Relaxed structures: I41md NbP(001) on Fdd2 Ag2O3(010)

5 cells of NbP(001) on 3 of Ag2O3(010), with [120] along [103]; the film is strained by +3.0% and −0.6% in the plane and −1.0% along its normal. The learned potential PET-MAD placed the film on the substrate, for up to three pairs of terminations. DFT then relaxed up to 6 Å on each side of the interface, with the rest of the substrate held and the rest of the film rigid, and the same atoms of each slab alone.

The interface (42 Ag, 25 Nb, 63 O and 25 P atoms), relaxed in r2SCAN+rVV10:
155
Lattice="-5.4313 -5.2388 0 5.4313 -5.2388 0 0 0 50.4" pbc="T T F"
O -1.008 -7.849 7.465
O 2.613 -7.849 7.465
O 0.802 -2.61 7.465
Ag -2.392 -6.54 7.936
Ag 1.229 -6.54 7.936
Ag -0.582 -1.301 7.936
O -3.829 -5.215 8.21
O -0.208 -5.215 8.21
O 3.413 -5.215 8.21
Ag -0.824 -9.043 9.027
Ag -2.635 -3.804 9.027
Ag 0.986 -3.804 9.027
O 0.573 -7.695 9.612
O -1.238 -2.456 9.612
O 2.383 -2.456 9.612
O -2.232 -5.063 10.621
O 1.389 -5.063 10.621
O 5.01 -5.063 10.621
Ag -3.621 -6.485 11.107
Ag 0 -6.485 11.107
Ag 3.621 -6.485 11.107
O -1.263 -7.86 11.732
O 2.358 -7.86 11.732
O 0.548 -2.621 11.732
Ag -0.022 -9.259 12.317
Ag -1.832 -4.02 12.317
Ag 1.789 -4.02 12.317
O -4.035 -5.419 12.775
O -0.414 -5.419 12.775
O 3.207 -5.419 12.775
O 0.492 -8.039 13.874
O -1.319 -2.8 13.874
O 2.302 -2.8 13.874
Ag -0.901 -6.622 14.335
Ag 2.72 -6.622 14.335
Ag 0.909 -1.383 14.335
O -2.153 -5.239 14.937
O 1.468 -5.239 14.937
O 5.089 -5.239 14.937
Ag 0.909 -9.094 15.539
Ag -0.901 -3.855 15.539
Ag 2.72 -3.855 15.539
O -1.319 -7.678 16
O 2.302 -7.678 16
O 0.492 -2.439 16
O -4.035 -5.058 17.099
O -0.414 -5.058 17.099
O 3.207 -5.058 17.099
Ag -1.806 -6.475 17.56
Ag 1.815 -6.475 17.56
Ag 0.004 -1.236 17.56
O 0.562 -7.858 18.162
O -1.248 -2.619 18.162
O 2.373 -2.619 18.162
Ag -3.617 -4.003 18.763
Ag 0.004 -4.003 18.763
Ag 3.625 -4.003 18.763
O -2.224 -5.419 19.224
O 1.397 -5.419 19.224
O 5.018 -5.419 19.224
O -1.319 -8.039 20.324
O 2.302 -8.039 20.324
O 0.492 -2.8 20.324
Ag -2.712 -6.622 20.785
Ag 0.909 -6.622 20.785
Ag -0.901 -1.384 20.785
O -3.964 -5.239 21.387
O -0.343 -5.239 21.387
O 3.278 -5.239 21.387
Ag -0.901 -9.094 21.988
Ag -2.712 -3.855 21.988
Ag 0.909 -3.855 21.988
O 0.492 -7.678 22.45
O -1.319 -2.439 22.45
O 2.302 -2.439 22.45
O -2.224 -5.058 23.549
O 1.397 -5.058 23.549
O 5.018 -5.058 23.549
Ag -3.632 -6.47 24.033
Ag -0.006 -6.481 24.016
Ag 3.611 -6.456 24.017
O 2.343 -7.845 24.635
O -1.248 -7.885 24.674
O 0.562 -2.625 24.742
Ag -1.824 -4.014 25.19
Ag 0.014 -9.293 25.255
Ag 1.839 -4.05 25.251
O -0.545 -5.48 25.73
O -4.124 -5.508 25.799
O 3.133 -5.505 25.784
Ag -1.934 -6.853 26.718
Ag 1.785 -6.94 26.783
Ag -0.075 -1.698 26.801
O -1.571 -3.202 26.994
O 0.308 -8.454 27.064
O 2.075 -3.172 27.079
Ag 0.119 -4.83 27.689
Ag -3.339 -4.568 27.836
Ag 3.625 -4.24 28.011
O 4.956 -5.609 28.896
O 1.883 -6.061 29.326
O -3.411 -6.264 29.525
O -0.462 -7.199 29.554
O 0.549 -3.842 29.575
O -2.482 -3.155 29.598
Nb 1.305 -7.558 30.443
Nb 0.26 -0.464 30.555
Nb -1.97 -6.736 30.655
Nb 2.204 -4.685 30.684
Nb -0.952 -3.541 30.694
P -0.961 -8.954 31.633
P 3.537 -6.623 31.732
P 0.126 -5.635 31.825
P -3.132 -4.599 31.78
P 1.292 -2.505 31.809
Nb -0.363 -7.278 33.583
Nb -3.589 -6.187 33.644
Nb 3.994 -5.133 33.634
Nb 0.737 -4.087 33.636
Nb -2.504 -3.032 33.593
P 0.738 -9.328 34.553
P 1.816 -6.207 34.557
P -1.43 -5.147 34.566
P 2.919 -3.051 34.566
P -0.34 -1.986 34.568
Nb -0.888 -8.81 36.447
Nb 3.457 -6.715 36.447
Nb 0.198 -5.667 36.447
Nb -3.061 -4.619 36.447
Nb 1.284 -2.524 36.447
P 1.286 -7.762 37.374
P -1.973 -6.715 37.374
P 2.372 -4.619 37.374
P -0.887 -3.571 37.374
P 0.2 -0.428 37.374
Nb 0.746 -9.335 39.264
Nb 1.833 -6.192 39.264
Nb -1.426 -5.144 39.264
Nb 2.919 -3.049 39.264
Nb -0.34 -2.001 39.264
P -0.34 -7.239 40.209
P -3.599 -6.191 40.209
P 4.005 -5.143 40.209
P 0.746 -4.096 40.209
P -2.513 -3.048 40.209
Nb 1.291 -7.767 42.134
Nb -1.968 -6.72 42.134
Nb 2.377 -4.624 42.134
Nb -0.881 -3.576 42.134
Nb 0.205 -0.433 42.134
P -0.883 -8.816 42.997
P 3.462 -6.72 42.997
P 0.203 -5.672 42.997
P -3.056 -4.625 42.997
P 1.289 -2.529 42.997

The strained slab of I41md NbP(001) alone (25 Nb and 25 P atoms), relaxed in r2SCAN+rVV10:
50
Lattice="-5.4313 -5.2388 0 5.4313 -5.2388 0 0 0 25.6" pbc="T T F"
Nb 1.256 -7.715 6.686
Nb -2.004 -6.667 6.683
Nb 2.341 -4.573 6.685
Nb -0.917 -3.524 6.683
Nb 0.17 -0.381 6.684
P -0.918 -8.763 7.465
P 3.429 -6.668 7.466
P 0.168 -5.62 7.466
P -3.089 -4.572 7.466
P 1.255 -2.477 7.466
Nb -0.374 -7.191 9.397
Nb -3.632 -6.143 9.397
Nb 3.971 -5.095 9.397
Nb 0.712 -4.048 9.398
Nb -2.546 -3 9.397
P 0.712 -9.286 10.336
P 1.799 -6.143 10.336
P -1.46 -5.095 10.336
P 2.885 -3 10.336
P -0.374 -1.952 10.336
Nb -0.917 -8.763 12.216
Nb 3.428 -6.667 12.216
Nb 0.169 -5.62 12.216
Nb -3.09 -4.572 12.216
Nb 1.255 -2.476 12.216
P 1.257 -7.715 13.142
P -2.002 -6.667 13.142
P 2.343 -4.572 13.142
P -0.916 -3.524 13.142
P 0.171 -0.38 13.142
Nb 0.718 -9.288 15.033
Nb 1.804 -6.145 15.033
Nb -1.455 -5.097 15.033
Nb 2.89 -3.001 15.033
Nb -0.368 -1.954 15.033
P -0.369 -7.191 15.977
P -3.628 -6.144 15.977
P 3.976 -5.096 15.977
P 0.717 -4.048 15.977
P -2.542 -3 15.977
Nb 1.263 -7.72 17.903
Nb -1.996 -6.672 17.903
Nb 2.349 -4.577 17.903
Nb -0.91 -3.529 17.903
Nb 0.176 -0.386 17.903
P -0.912 -8.768 18.765
P 3.433 -6.673 18.765
P 0.174 -5.625 18.765
P -3.085 -4.577 18.765
P 1.26 -2.482 18.765
